Relaxed surfaces of LuCuO3 (P6122)

Miller indices refer to the conventional cell with roughly a = 3.6 Å, c = 32.1 Å. A slab's termination, or an adsorbate's site, needn't be the most stable one. Unless it was free, the lattice is the bulk crystal's, which may come from another functional.

A (10-10) slab (24 Cu, 24 Lu and 72 O atoms), relaxed in r2SCAN+U with the first 42 atoms held:
120
Lattice="3.5775 0 0 0 32.1255 0 0 0 26.7156" pbc="T T F"
O 0 18.74 11.509
O 0.26 13.386 11.659
O 3.318 24.094 11.659
Lu 3.571 0 11.821
Lu 0.007 5.354 11.821
Lu 0.014 10.709 11.809
Lu 0.007 16.063 11.797
Lu 3.571 21.417 11.797
Lu 3.564 26.771 11.809
O 0.26 8.031 11.959
O 3.318 29.448 11.959
O 0 2.677 12.109
Cu 1.789 2.677 12.726
O 1.789 0.878 12.839
O 1.789 4.476 12.839
O 1.787 11.586 12.842
O 1.787 15.185 12.843
O 1.791 22.295 12.843
O 1.791 25.893 12.842
Cu 1.689 13.386 12.899
Cu 1.889 24.094 12.899
Cu 3.477 8.031 13.816
Cu 0.1 29.448 13.816
O 3.576 6.232 13.873
O 3.575 9.831 13.873
O 0 16.941 13.876
O 0 20.539 13.876
O 0.002 27.649 13.873
O 0.002 31.248 13.873
Cu 0 18.74 13.99
O 1.789 18.74 14.607
O 2.048 13.386 14.757
O 1.529 24.094 14.757
Lu 1.782 0 14.919
Lu 1.796 5.354 14.919
Lu 1.803 10.709 14.907
Lu 1.796 16.063 14.895
Lu 1.782 21.417 14.895
Lu 1.775 26.771 14.907
O 2.048 8.031 15.057
O 1.529 29.448 15.057
O 1.789 2.677 15.207
O 3.563 16.931 7.71
O 0.014 20.549 7.71
O 0.04 6.231 7.758
Cu 0 18.74 7.839
O 3.537 31.249 7.758
O 0.038 9.839 7.918
O 3.539 27.641 7.918
Cu 0.049 8.033 8.04
Cu 3.528 29.447 8.04
O 1.789 18.74 8.433
O 2.055 13.218 8.582
O 1.522 24.262 8.582
O 1.861 7.898 8.695
Lu 1.828 10.915 8.711
Lu 1.778 16.194 8.711
Lu 1.8 21.286 8.711
Lu 1.75 26.564 8.711
O 1.717 29.582 8.695
Lu 1.82 5.436 8.754
Lu 1.758 32.044 8.754
O 1.789 2.677 8.977
Cu 0 2.677 9.613
O 3.533 15.197 9.72
O 0.045 22.283 9.72
O 3.564 0.882 9.757
O 0.014 4.473 9.757
O 0.012 11.62 9.822
Cu 3.443 13.395 9.802
Cu 0.135 24.085 9.802
O 3.566 25.86 9.822
Cu 1.664 8.052 10.683
O 1.791 9.849 10.689
O 1.787 27.63 10.689
Cu 1.914 29.427 10.683
O 1.798 6.25 10.762
O 1.782 16.944 10.767
O 1.796 20.536 10.767
O 1.78 31.23 10.762
Cu 1.789 18.74 10.903
Cu 0 2.677 15.813
O 0.007 0.881 15.949
O 3.57 4.473 15.949
O 0.002 11.568 16.027
Cu 3.453 13.365 16.032
O 0.009 15.167 15.954
O 3.569 22.313 15.954
Cu 0.125 24.115 16.032
O 3.576 25.912 16.027
Cu 1.654 8.022 16.913
O 1.8 9.797 16.893
O 1.777 27.683 16.893
Cu 1.923 29.458 16.913
O 1.744 6.22 16.996
O 1.803 16.944 16.958
O 1.775 20.535 16.958
O 1.833 31.26 16.996
Cu 1.789 18.74 17.103
O 0 18.74 17.739
Lu 0.011 0.131 18.004
Lu 3.566 5.223 18.004
Lu 0.039 10.502 18.005
O 0.072 13.52 18.02
Lu 0.031 15.981 17.961
Lu 3.547 21.498 17.961
O 3.505 23.96 18.02
Lu 3.538 26.978 18.005
O 0.267 8.199 18.134
O 3.311 29.281 18.134
O 0 2.677 18.283
Cu 1.838 13.384 18.675
Cu 1.74 24.096 18.675
O 1.827 11.578 18.797
O 1.75 25.902 18.797
Cu 1.789 2.677 18.876
O 1.803 0.868 19.006
O 1.774 4.486 19.006
O 1.829 15.186 18.958
O 1.748 22.294 18.958

A (10-11) slab (24 Cu, 24 Lu and 72 O atoms), relaxed in r2SCAN+U with the first 54 atoms held:
120
Lattice="3.5775 0 0 1.7887 32.2746 0 0 0 29.1197" pbc="T T F"
Lu 3.571 31.381 11.829
O 1.791 21.498 11.903
Cu 1.889 23.283 12.132
O 1.791 25.08 12.248
Lu 1.796 4.436 12.343
O 1.789 1.744 12.373
O 3.577 16.069 12.418
O 2.048 7.088 12.738
Cu 3.577 17.849 12.703
Lu 1.803 9.767 12.845
O 3.578 19.651 12.763
O 1.789 32.157 12.927
Cu 3.577 1.685 12.987
O 2.048 12.446 12.953
O 3.577 3.465 13.273
Lu 1.796 15.097 13.347
O 1.789 17.79 13.318
O 3.58 26.728 13.443
Cu 3.678 28.525 13.559
O 3.579 30.31 13.788
Lu 1.782 20.427 13.861
O 3.575 10.541 13.959
O 1.529 23.105 13.981
Cu 3.477 12.327 14.188
O 3.576 14.123 14.304
Lu 1.775 25.755 14.387
O 1.787 5.113 14.47
Cu 1.689 6.909 14.587
O 1.787 8.695 14.816
O 5.107 28.406 14.793
Lu 1.782 31.084 14.913
O 3.579 21.2 14.987
Cu 3.678 22.986 15.216
O 3.58 24.782 15.332
Lu 3.584 4.139 15.427
O 3.577 1.446 15.457
O 1.789 15.772 15.502
O 3.837 6.79 15.821
Cu 1.789 17.552 15.787
O 1.789 19.354 15.847
Lu 3.591 9.469 15.929
O 3.837 12.149 16.037
O 3.578 31.86 16.011
Cu 1.789 1.387 16.071
O 1.789 3.167 16.357
Lu 3.584 14.8 16.431
O 3.577 17.492 16.402
O 1.791 26.431 16.527
Cu 1.889 28.227 16.643
Lu 3.571 20.13 16.945
O 1.791 30.013 16.872
O 1.787 10.244 17.042
O 3.318 22.808 17.065
Cu 1.689 12.029 17.272
O 3.574 31.546 7.737
O 1.835 5.767 8.346
Cu 1.841 7.526 8.816
Lu 1.786 31.95 8.769
O 1.828 9.33 8.87
O 3.584 2.036 9.296
Lu 3.616 4.928 9.285
O 1.766 16.37 9.384
O 3.653 7.312 9.474
Cu 1.772 18.157 9.687
O 1.778 19.972 9.732
Lu 3.616 10.309 9.779
O 3.855 12.599 9.867
O 1.787 0.288 10.026
Cu 1.796 2.063 9.954
O 1.809 3.838 10.166
Lu 3.561 15.52 10.292
O 3.561 18.1 10.276
O 1.766 27.015 10.59
O 1.767 30.609 10.613
Lu 3.564 20.618 10.791
Cu 1.755 28.79 10.847
O 1.798 10.877 10.962
O 3.335 23.539 10.976
Cu 1.646 12.643 11.117
O 1.744 14.443 11.204
Lu 3.555 25.883 11.292
O 3.593 5.45 11.385
Cu 3.466 7.25 11.487
O 3.52 28.862 11.544
O 3.579 9.037 11.648
O 1.801 13.822 17.398
Lu 3.533 25.24 17.401
O 3.523 4.807 17.58
Cu 3.448 6.61 17.669
O 3.598 8.384 17.806
O 3.398 28.413 17.81
Lu 3.566 30.82 17.988
O 1.778 20.863 18.138
Cu 1.872 22.646 18.378
O 1.77 1.297 18.51
Lu 1.767 3.695 18.496
O 3.592 15.437 18.614
O 1.742 24.488 18.552
Cu 3.569 17.21 18.84
O 3.55 18.99 18.801
O 2.047 6.698 18.886
O 1.78 31.627 18.945
Lu 1.833 8.98 18.963
Cu 3.56 1.163 19.08
O 1.867 11.951 19.292
Cu 3.353 27.523 19.419
O 3.551 2.935 19.476
Lu 1.825 14.334 19.495
O 1.778 17.256 19.519
O 1.563 27.859 19.661
O 3.622 9.947 19.879
Cu 3.633 11.747 19.954
Lu 1.746 19.651 19.968
O 3.622 13.504 20.439
O 1.665 22.379 20.369
O 3.436 26.028 20.422
Lu 1.659 24.786 20.725
O 3.518 20.352 21.04
Cu 3.471 22.158 21.108
O 3.447 23.866 21.638

A (11-20) slab (36 Cu, 36 Lu and 108 O atoms), relaxed in r2SCAN+U with the first 60 atoms held:
180
Lattice="6.1964 0 0 0 32.1255 0 0 0 24.7029" pbc="T T F"
O 3.248 13.386 11.197
O 2.948 18.74 11.197
Cu 5.106 2.677 11.357
Lu 3.098 16.063 11.443
Cu 1.091 29.448 11.357
Lu 3.098 0 11.471
O 5.163 0.878 11.455
O 5.162 4.476 11.455
Lu 3.11 5.354 11.464
O 1.03 6.232 11.457
Cu 0.917 8.031 11.457
O 3.398 8.031 11.457
O 1.03 9.831 11.457
Lu 3.11 10.709 11.45
O 5.162 11.586 11.459
O 5.163 15.185 11.459
O 1.034 16.941 11.459
O 1.034 20.539 11.459
Lu 3.086 21.417 11.45
O 5.166 22.295 11.457
O 2.798 24.094 11.457
Cu 5.279 24.094 11.457
O 5.166 25.893 11.457
Lu 3.086 26.771 11.464
O 1.034 27.649 11.455
O 1.034 31.248 11.455
Cu 5.106 13.386 11.557
Cu 1.091 18.74 11.557
O 3.248 2.677 11.717
O 2.948 29.448 11.717
O 0.15 13.386 12.986
O 6.046 18.74 12.986
Cu 2.008 2.677 13.146
Cu 4.189 29.448 13.146
O 2.065 0.878 13.244
O 2.064 4.476 13.244
O 4.129 6.232 13.246
O 0.3 8.031 13.246
Cu 4.015 8.031 13.246
O 4.129 9.831 13.246
Lu 0.012 10.709 13.239
O 2.064 11.586 13.248
O 2.065 15.185 13.248
Lu 0 16.063 13.232
O 4.132 16.941 13.248
O 4.132 20.539 13.248
Lu 6.184 21.417 13.239
O 2.068 22.295 13.246
Cu 2.181 24.094 13.246
O 5.897 24.094 13.246
O 2.068 25.893 13.246
O 4.132 27.649 13.244
O 4.132 31.248 13.244
Lu 0 0 13.26
Lu 0.012 5.354 13.253
Cu 2.008 13.386 13.346
Cu 4.189 18.74 13.346
Lu 6.184 26.771 13.253
O 0.15 2.677 13.505
O 6.046 29.448 13.505
O 3.189 13.435 7.678
O 3.007 18.69 7.678
O 3.317 7.796 7.832
O 5.065 15.259 7.787
O 1.132 16.867 7.787
O 2.88 24.33 7.832
O 3.113 2.44 7.916
O 3.083 29.685 7.916
O 5.113 0.885 7.994
O 4.983 4.406 8.04
Lu 3.177 5.572 8.007
O 1.143 6.3 8.001
O 1.413 9.831 7.988
Lu 3.043 11.237 8.049
Lu 3.098 16.063 7.968
Lu 3.153 20.888 8.049
O 4.783 22.294 7.988
O 5.053 25.826 8.001
Lu 3.02 26.554 8.007
O 1.213 27.72 8.04
O 1.084 31.241 7.994
Lu 3.098 0 8.051
O 5.125 11.688 8.094
Cu 4.997 13.493 8.12
Cu 1.199 18.633 8.12
O 1.071 20.437 8.094
Cu 4.912 2.632 8.29
Cu 1.474 8.055 8.267
Cu 4.722 24.071 8.267
Cu 1.285 29.494 8.29
O 0.124 13.697 9.432
O 6.072 18.428 9.432
Cu 2.023 2.669 9.472
Lu 0 16.063 9.527
Cu 4.174 29.457 9.472
O 2.146 4.462 9.591
Lu 0.037 5.313 9.6
Cu 3.917 8.06 9.641
O 3.982 9.872 9.571
Lu 6.189 10.496 9.564
Lu 0.007 21.629 9.564
O 2.214 22.254 9.571
Cu 2.279 24.066 9.641
Lu 6.16 26.813 9.6
O 4.051 27.664 9.591
Lu 0 0 9.655
O 2.065 0.889 9.703
O 4.165 6.277 9.731
O 0.185 8.148 9.655
O 2.103 15.254 9.682
O 4.093 16.871 9.682
O 6.011 23.977 9.655
O 2.032 25.848 9.731
O 4.132 31.236 9.703
O 0.093 2.726 9.769
O 1.895 11.693 9.792
Cu 1.931 13.483 9.84
Cu 4.266 18.643 9.84
O 4.301 20.433 9.792
O 6.103 29.399 9.769
Cu 5.029 2.58 14.863
O 4.994 4.37 14.911
O 3.191 13.336 14.934
O 3.005 18.789 14.934
O 1.203 27.756 14.911
Cu 1.168 29.545 14.863
O 5.201 0.809 15.021
O 3.283 7.915 15.048
O 1.066 9.785 14.971
O 5.163 15.173 15
Lu 3.098 16.063 15.048
O 1.033 16.952 15
O 5.13 22.34 14.971
O 2.913 24.211 15.048
O 0.995 31.317 15.021
Lu 3.091 5.566 15.139
O 0.884 6.191 15.132
Cu 0.819 8.003 15.062
Lu 3.135 10.75 15.103
O 5.244 11.601 15.112
O 0.953 20.525 15.112
Lu 3.062 21.375 15.103
Cu 5.377 24.123 15.062
O 5.313 25.935 15.132
Lu 3.105 26.559 15.139
Lu 3.098 0 15.176
Cu 5.121 13.394 15.231
Cu 1.076 18.731 15.231
O 3.223 2.365 15.271
O 2.974 29.76 15.271
Cu 4.572 8.008 16.436
Cu 1.813 13.431 16.413
Cu 4.383 18.695 16.413
Cu 1.624 24.117 16.436
Cu 1.899 2.57 16.583
O 2.027 4.374 16.609
O 4.169 27.751 16.609
Cu 4.297 29.556 16.583
Lu 0 0 16.735
Lu 6.141 4.825 16.654
O 4.511 6.231 16.715
O 4.241 9.763 16.702
Lu 0.078 10.491 16.696
O 1.885 11.657 16.663
O 2.015 15.178 16.709
Lu 0 16.063 16.652
O 4.182 16.948 16.709
O 4.312 20.468 16.663
Lu 6.118 21.634 16.696
O 1.955 22.362 16.702
O 1.685 25.894 16.715
Lu 0.055 27.3 16.654
O 0.015 13.622 16.787
O 6.181 18.503 16.787
O 1.966 0.804 16.916
O 0.218 8.267 16.871
O 5.978 23.859 16.871
O 4.23 31.321 16.916
O 0.091 2.628 17.025
O 6.105 29.498 17.025

A (11-21) slab (36 Cu, 36 Lu and 108 O atoms), relaxed in r2SCAN+U with the first 69 atoms held:
180
Lattice="6.1964 0 0 3.0982 32.1753 0 0 0 25.8192" pbc="T T F"
O 7.23 31.1 10.894
O 2.065 0.678 10.992
Cu 2.008 2.48 10.994
Lu 3.098 31.976 10.959
O 2.948 29.289 11.055
O 2.064 4.271 11.192
Lu 6.208 5.147 11.249
O 4.129 6.024 11.291
O 6.346 2.46 11.353
Cu 4.015 7.82 11.391
O 6.496 7.82 11.391
O 6.346 13.18 11.43
O 4.129 9.617 11.492
Lu 6.208 10.493 11.533
O 2.064 11.369 11.591
O 6.046 18.526 11.728
Cu 2.008 13.16 11.789
O 2.065 14.963 11.791
Lu 6.196 15.84 11.824
O 4.132 16.715 11.889
Cu 4.189 18.506 12.087
O 4.132 20.308 12.089
Lu 6.184 21.185 12.129
O 8.264 22.061 12.185
O 5.897 23.858 12.284
Cu 8.377 23.858 12.284
O 8.264 25.655 12.384
Lu 6.184 26.531 12.44
O 4.132 27.407 12.48
Cu 4.189 29.21 12.482
O 4.132 31.001 12.68
Lu 6.196 31.876 12.745
O 5.163 0.578 12.778
Cu 5.106 2.38 12.78
O 6.046 29.19 12.841
O 5.162 4.171 12.978
Lu 3.11 5.047 13.035
O 3.248 2.36 13.139
O 1.03 5.924 13.077
Cu 0.917 7.721 13.177
O 3.398 7.721 13.177
O 3.248 13.081 13.216
O 1.03 9.517 13.278
Lu 3.11 10.394 13.319
O 5.162 11.27 13.377
O 2.948 18.427 13.513
Cu 5.106 13.061 13.575
O 5.163 14.863 13.577
Lu 3.098 15.74 13.61
O 7.23 16.616 13.675
Cu 7.287 18.407 13.873
O 7.23 20.209 13.875
Lu 3.086 21.086 13.915
O 5.166 21.962 13.971
O 2.798 23.759 14.07
Cu 5.279 23.759 14.07
O 5.166 25.555 14.17
Lu 3.086 26.431 14.226
O 7.23 27.308 14.266
Cu 7.287 29.11 14.268
O 7.23 30.901 14.466
Lu 3.098 31.777 14.531
O 2.065 0.479 14.564
Cu 2.008 2.281 14.566
O 2.948 29.09 14.627
O 2.064 4.072 14.764
Lu 6.208 4.948 14.821
O 6.346 2.261 14.925
O 4.129 5.825 14.863
O 1.335 4.504 6.425
O 1.958 4.28 7.621
Lu 6.241 5.579 7.834
O 6.386 7.769 7.78
O 6.293 13.417 7.913
O 4.224 6.243 7.966
O 4.503 9.788 8.018
O 2.03 15.19 8.148
Lu 6.138 11.174 8.155
O 2.023 11.609 8.184
Cu 4.551 8.006 8.255
Lu 6.155 15.691 8.345
O 4.384 16.869 8.3
O 6.105 18.868 8.255
Cu 1.932 13.407 8.356
Cu 4.328 18.632 8.681
O 4.11 20.432 8.728
Lu 6.195 20.969 8.695
O 7.871 22.324 8.727
O 5.934 24.345 8.665
O 8.075 25.84 8.823
Cu 7.766 24.084 9.039
Lu 6.127 26.749 9.011
O 4.11 27.603 9.088
O 6.151 29.215 9.122
O 5.155 0.763 9.307
O 4.321 31.094 9.343
Lu 6.213 32.171 9.34
O 5.273 4.292 9.428
Lu 3.157 5.055 9.408
O 3.198 2.521 9.473
Cu 4.339 29.318 9.514
O 1.148 6.119 9.565
Cu 0.876 7.922 9.581
O 3.26 8.089 9.618
O 7.084 9.739 9.61
Lu 3.089 10.401 9.637
Cu 5.082 2.5 9.687
O 3.188 13.477 9.731
O 5.016 11.523 9.93
Lu 3.083 16.011 9.899
O 2.945 18.297 9.922
O 7.121 16.719 10.033
O 5.121 15.057 10.091
Cu 4.979 13.293 10.154
Cu 7.285 18.507 10.241
Lu 3.074 21.533 10.243
O 5.276 22.171 10.321
O 7.368 20.31 10.379
O 2.876 23.967 10.468
Cu 5.423 23.972 10.46
O 5.199 25.748 10.644
Lu 3.057 26.411 10.557
O 7.246 27.492 10.717
Cu 7.294 29.285 10.653
Cu 3.882 7.583 15.007
O 6.396 7.664 14.976
O 4.017 9.386 15.123
O 1.962 11.205 15.11
Lu 6.221 9.98 15.194
O 6.289 13.176 15.172
Cu 2.001 12.968 15.411
O 2.182 14.765 15.419
Lu 6.212 15.49 15.433
O 4.217 16.596 15.387
O 6.1 18.524 15.469
Cu 4.187 18.359 15.681
O 4.028 20.142 15.72
O 8.217 21.92 15.693
Lu 6.15 20.954 15.771
Cu 8.464 23.688 15.884
O 5.996 23.778 15.887
O 4.268 27.317 15.945
Cu 4.258 29.099 15.939
O 8.389 25.498 16.056
Lu 6.181 26.094 16.098
Cu 5.055 2.259 16.322
O 4.105 30.879 16.255
Lu 6.226 31.499 16.285
O 5.08 0.4 16.407
Cu 1.493 7.488 16.374
O 6.055 29.228 16.35
O 5.205 4.032 16.503
Lu 3.157 4.819 16.509
O 1.202 5.744 16.513
Cu 4.944 12.876 16.596
Lu 3.115 10.426 16.75
O 5.203 11.11 16.739
O 3.324 7.277 16.81
O 1.358 9.241 16.782
Cu 7.432 18.253 16.913
O 3.277 2.559 16.966
O 3.133 12.653 16.955
O 4.926 14.626 17.006
Lu 3.128 15.812 17.028
O 7.233 16.483 17.072
O 3.062 18.06 17.255
O 7.373 19.996 17.329
Cu 4.7 23.605 17.263
Lu 3.005 21.114 17.381
O 5.04 21.846 17.44
O 4.746 25.37 17.63
O 2.859 23.326 17.68
Lu 3.111 26.755 17.653
O 7.214 27.188 17.673
Cu 7.278 28.984 17.735
Cu 2.292 1.535 18.035
Lu 9.169 31.267 18.008
O 7.111 30.752 18.123
O 2.906 28.953 18.181
O 1.179 0.444 18.818

A (11-21) slab (36 Cu, 36 Lu and 108 O atoms), relaxed in r2SCAN+U with the first 69 atoms held:
180
Lattice="6.1964 0 0 3.0982 32.1753 0 0 0 25.8192" pbc="T T F"
O 7.23 31.1 10.894
O 2.065 0.678 10.992
Cu 2.008 2.48 10.994
Lu 3.098 31.976 10.959
O 2.948 29.289 11.055
O 2.064 4.271 11.192
Lu 6.208 5.147 11.249
O 4.129 6.024 11.291
O 6.346 2.46 11.353
Cu 4.015 7.82 11.391
O 6.496 7.82 11.391
O 6.346 13.18 11.43
O 4.129 9.617 11.492
Lu 6.208 10.493 11.533
O 2.064 11.369 11.591
O 6.046 18.526 11.728
Cu 2.008 13.16 11.789
O 2.065 14.963 11.791
Lu 6.196 15.84 11.824
O 4.132 16.715 11.889
Cu 4.189 18.506 12.087
O 4.132 20.308 12.089
Lu 6.184 21.185 12.129
O 8.264 22.061 12.185
O 5.897 23.858 12.284
Cu 8.377 23.858 12.284
O 8.264 25.655 12.384
Lu 6.184 26.531 12.44
O 4.132 27.407 12.48
Cu 4.189 29.21 12.482
O 4.132 31.001 12.68
Lu 6.196 31.876 12.745
O 5.163 0.578 12.778
Cu 5.106 2.38 12.78
O 6.046 29.19 12.841
O 5.162 4.171 12.978
Lu 3.11 5.047 13.035
O 3.248 2.36 13.139
O 1.03 5.924 13.077
Cu 0.917 7.721 13.177
O 3.398 7.721 13.177
O 3.248 13.081 13.216
O 1.03 9.517 13.278
Lu 3.11 10.394 13.319
O 5.162 11.27 13.377
O 2.948 18.427 13.513
Cu 5.106 13.061 13.575
O 5.163 14.863 13.577
Lu 3.098 15.74 13.61
O 7.23 16.616 13.675
Cu 7.287 18.407 13.873
O 7.23 20.209 13.875
Lu 3.086 21.086 13.915
O 5.166 21.962 13.971
O 2.798 23.759 14.07
Cu 5.279 23.759 14.07
O 5.166 25.555 14.17
Lu 3.086 26.431 14.226
O 7.23 27.308 14.266
Cu 7.287 29.11 14.268
O 7.23 30.901 14.466
Lu 3.098 31.777 14.531
O 2.065 0.479 14.564
Cu 2.008 2.281 14.566
O 2.948 29.09 14.627
O 2.064 4.072 14.764
Lu 6.208 4.948 14.821
O 6.346 2.261 14.925
O 4.129 5.825 14.863
O 1.401 4.63 6.403
O 1.923 4.269 7.615
Lu 6.235 5.588 7.83
O 6.378 7.773 7.781
O 6.293 13.414 7.911
O 4.214 6.242 7.96
O 4.499 9.788 8.02
O 2.029 15.188 8.149
Lu 6.137 11.17 8.155
O 2.023 11.609 8.183
Cu 4.544 8.005 8.254
Lu 6.154 15.684 8.346
O 4.389 16.869 8.302
O 6.105 18.873 8.253
Cu 1.932 13.404 8.356
Cu 4.331 18.632 8.685
O 4.11 20.431 8.729
Lu 6.196 20.976 8.697
O 7.874 22.323 8.726
O 5.934 24.341 8.664
O 8.073 25.839 8.823
Cu 7.766 24.083 9.039
Lu 6.127 26.755 9.012
O 4.106 27.601 9.085
O 6.151 29.199 9.12
Lu 3.121 0.012 9.341
O 5.168 0.762 9.303
O 4.335 31.092 9.349
O 5.269 4.292 9.428
Lu 3.158 5.054 9.41
O 3.203 2.505 9.477
Cu 4.342 29.316 9.513
O 1.146 6.118 9.559
Cu 0.877 7.922 9.581
O 3.254 8.089 9.619
O 7.084 9.74 9.61
Lu 3.087 10.4 9.639
Cu 5.088 2.5 9.689
O 3.187 13.476 9.729
O 5.016 11.522 9.929
Lu 3.082 16.009 9.902
O 2.94 18.294 9.911
O 7.12 16.718 10.031
O 5.12 15.055 10.092
Cu 4.978 13.291 10.155
Cu 7.283 18.507 10.243
Lu 3.074 21.536 10.246
O 5.276 22.17 10.321
O 7.367 20.31 10.379
O 2.877 23.966 10.467
Cu 5.425 23.973 10.459
O 5.2 25.748 10.643
Lu 3.057 26.411 10.558
Cu 7.296 29.284 10.65
O 7.248 27.491 10.72
Cu 3.883 7.583 15.007
O 6.396 7.664 14.976
O 4.017 9.386 15.123
O 1.962 11.204 15.11
Lu 6.222 9.981 15.195
O 6.288 13.175 15.172
Cu 1.999 12.968 15.413
O 2.181 14.766 15.419
Lu 6.212 15.49 15.434
O 4.217 16.595 15.386
O 6.102 18.524 15.468
Cu 4.189 18.358 15.684
O 4.029 20.142 15.719
O 8.217 21.92 15.693
Lu 6.15 20.954 15.772
Cu 8.463 23.688 15.885
O 5.996 23.778 15.887
O 4.267 27.317 15.945
Cu 4.258 29.099 15.939
O 8.389 25.499 16.056
Lu 6.181 26.094 16.098
Cu 5.056 2.259 16.322
O 4.104 30.88 16.256
Lu 6.226 31.498 16.283
O 5.08 0.401 16.407
Cu 1.492 7.488 16.375
O 6.054 29.228 16.351
O 5.205 4.032 16.502
Lu 3.157 4.821 16.509
O 1.202 5.743 16.514
Cu 4.943 12.876 16.597
Lu 3.114 10.426 16.75
O 5.203 11.109 16.74
O 3.324 7.276 16.81
O 1.358 9.24 16.783
Cu 7.433 18.253 16.913
O 3.281 2.562 16.976
O 3.132 12.653 16.957
O 4.926 14.625 17.007
Lu 3.127 15.812 17.028
O 7.233 16.482 17.073
O 3.063 18.06 17.256
O 7.372 19.996 17.329
Cu 4.7 23.604 17.264
Lu 3.005 21.113 17.381
O 5.041 21.846 17.442
O 4.745 25.37 17.63
O 2.86 23.325 17.68
Lu 3.11 26.754 17.653
O 7.213 27.188 17.673
Cu 7.277 28.985 17.735
Cu 2.29 1.536 18.037
Lu 9.167 31.266 18.009
O 7.11 30.753 18.124
O 2.905 28.953 18.182
O 1.176 0.447 18.818
